Relaxed crystal structures

Fe2Ru3Ge (R-3m), relaxed in r2SCAN:
{"group": "R-3m", "cell": {"a": 5.395, "c": 18.971}, "sites": [["Fe", "3a", 0, 0, 0], ["Fe", "9e", 0.5, 0, 0], ["Ge", "6c", 0, 0, 0.2213], ["Ru", "18h", 0.5003, 0.4997, 0.2259]]}

FeRuGe (Pnma), relaxed in r2SCAN:
{"group": "Pnma", "cell": {"a": 5.091, "b": 4.096, "c": 7.7}, "sites": [["Fe", "4c", 0.0472, 0.25, 0.2325], ["Ru", "4c", 0.2001, 0.25, 0.5611], ["Ge", "4c", 0.7066, 0.25, 0.6088]]}

FeCuGe (Pbcm), relaxed in r2SCAN:
{"group": "Pbcm", "cell": {"a": 3.915, "b": 7.689, "c": 5.182}, "sites": [["Fe", "4c", 0.2393, 0.25, 0], ["Cu", "4d", 0.2533, 0.5737, 0.25], ["Ge", "4d", 0.2515, 0.8942, 0.25]]}

FeSb (Pbcm), relaxed in r2SCAN:
{"group": "Pbcm", "cell": {"a": 4.043, "b": 7.154, "c": 5.11}, "sites": [["Fe", "4c", 0.2414, 0.25, 0], ["Sb", "4d", 0.2519, 0.9188, 0.25]]}

FeGe2 (I4/mcm), relaxed in OFR2:
{"group": "I4/mcm", "cell": {"a": 5.837, "c": 4.884}, "sites": [["Fe", "4a", 0, 0, 0.25], ["Ge", "8h", 0.1553, 0.6553, 0]]}

MnFe2NiGe2 (P-3m1), relaxed in r2SCAN:
{"group": "P-3m1", "cell": {"a": 4.078, "c": 5.066}, "sites": [["Ni", "1a", 0, 0, 0], ["Mn", "1b", 0, 0, 0.5], ["Fe", "2d", "1/3", "2/3", 0.295], ["Ge", "2d", "1/3", "2/3", 0.7821]]}

Mn3Fe2Ge (P2/c), relaxed in r2SCAN:
{"group": "P2/c", "cell": {"a": 5.099, "b": 4.008, "c": 7.453, "beta": 96.52}, "sites": [["Mn", "2e", 0, 0.2493, 0.25], ["Mn", "4g", 0.3235, 0.2609, 0.9149], ["Fe", "4g", 0.1688, 0.2455, 0.5827], ["Ge", "2f", 0.5, 0.2317, 0.25]]}
